Relaxed surfaces of SmNiGa2 (Cmmm)

Miller indices refer to the conventional cell with roughly a = 4.1 Å, b = 17.3 Å, c = 4.1 Å. A slab's termination, or an adsorbate's site, needn't be the most stable one. Unless it was free, the lattice is the bulk crystal's, which may come from another functional.

A (131) slab with C added as an adsorbate (1 C, 12 Ga, 6 Ni and 6 Sm atoms), relaxed in RPBE with the first 13 atoms held:
25
Lattice="5.9228 0 0 1.417 9.9051 0 0 0 22.2273" pbc="T T F"
Ni 4.512 0.377 6.818
Ga 2.748 4.529 7
Sm 1.562 1.575 7.202
Ga 1.488 8.461 7.199
Ga 4.412 8.488 7.176
Ga 4.543 2.716 7.275
Sm 5.851 5.612 7.536
Ni 2.973 6.706 7.95
Ni 2.971 9.128 9.141
Ga 5.98 3.248 9.427
Sm 4.481 0.311 9.54
Ga 1.502 7.249 9.864
Ga 4.463 7.249 9.864
Sm 2.97 4.271 10.232
Ga 1.511 1.305 10.376
Ni 5.939 5.404 10.536
Ni 5.993 7.817 11.769
Sm 3.109 8.73 12.251
C 0.795 1.002 12.417
Ga 4.506 5.997 12.517
Sm 5.829 3.177 12.597
Ga 1.415 6.049 12.6
Ga 4.815 0.106 12.707
Ga 2.814 1.901 12.687
Ni 2.899 4.289 12.971

A (131) slab with C added as an adsorbate (1 C, 12 Ga, 6 Ni and 6 Sm atoms), relaxed in RPBE with the first 13 atoms held:
25
Lattice="5.9228 0 0 1.417 9.9051 0 0 0 22.2273" pbc="T T F"
Ni 4.512 0.377 6.818
Ga 2.748 4.529 7
Sm 1.562 1.575 7.202
Ga 1.488 8.461 7.199
Ga 4.412 8.488 7.176
Ga 4.543 2.716 7.275
Sm 5.851 5.612 7.536
Ni 2.973 6.706 7.95
Ni 2.971 9.128 9.141
Ga 5.98 3.248 9.427
Sm 4.481 0.311 9.54
Ga 1.502 7.249 9.864
Ga 4.463 7.249 9.864
Sm 3.031 4.282 10.134
Ga 1.655 1.398 10.182
Ni 5.937 5.347 10.566
Ni 5.933 7.548 11.801
C 5.281 0.887 12.101
Sm 2.568 9.097 12.157
Ga 3.25 1.803 12.33
Sm 6.08 3.066 12.525
Ga 1.59 5.953 12.528
Ga 4.415 5.984 12.57
Ni 3.067 4.114 12.897
Ga 5.521 9.437 13.078

A (131) slab with CH3 added as an adsorbate (1 C, 12 Ga, 3 H, 6 Ni and 6 Sm atoms), relaxed in RPBE with the first 13 atoms held:
28
Lattice="5.9228 0 0 1.417 9.9051 0 0 0 22.2273" pbc="T T F"
Ni 4.512 0.377 6.818
Ga 2.748 4.529 7
Sm 1.562 1.575 7.202
Ga 1.488 8.461 7.199
Ga 4.412 8.488 7.176
Ga 4.543 2.716 7.275
Sm 5.851 5.612 7.536
Ni 2.973 6.706 7.95
Ni 2.971 9.128 9.141
Ga 5.98 3.248 9.427
Sm 4.481 0.311 9.54
Ga 1.502 7.249 9.864
Ga 4.463 7.249 9.864
Sm 3.024 4.281 10.16
Ga 1.551 1.361 10.266
Ni 5.951 5.368 10.616
Ni 6.033 7.778 11.805
Sm 3.058 8.906 12.171
Ga 2.922 1.905 12.413
Ga 1.648 5.948 12.455
Ga 4.477 6.091 12.482
Sm 5.933 3.076 12.622
Ga 4.718 0.074 12.699
Ni 3.242 4.203 13.194
C 4.542 3.801 14.738
H 4.829 2.744 14.942
H 5.414 4.444 14.975
H 3.787 4.031 15.51

A (131) slab (12 Ga, 6 Ni and 6 Sm atoms), relaxed in RPBE with the first 13 atoms held:
24
Lattice="5.9228 0 0 1.417 9.9051 0 0 0 22.2273" pbc="T T F"
Ni 4.512 0.377 6.818
Ga 2.748 4.529 7
Sm 1.562 1.575 7.202
Ga 1.488 8.461 7.199
Ga 4.412 8.488 7.176
Ga 4.543 2.716 7.275
Sm 5.851 5.612 7.536
Ni 2.973 6.706 7.95
Ni 2.971 9.128 9.141
Ga 5.98 3.248 9.427
Sm 4.481 0.311 9.54
Ga 1.502 7.249 9.864
Ga 4.463 7.249 9.864
Sm 3.033 4.287 10.18
Ga 1.543 1.355 10.291
Ni 5.958 5.371 10.591
Ni 5.957 7.803 11.775
Sm 3.08 8.9 12.185
Ga 2.958 1.88 12.457
Sm 5.944 3.031 12.514
Ga 4.511 6.025 12.548
Ga 1.524 6.058 12.526
Ga 4.764 0.075 12.722
Ni 2.994 4.223 12.905
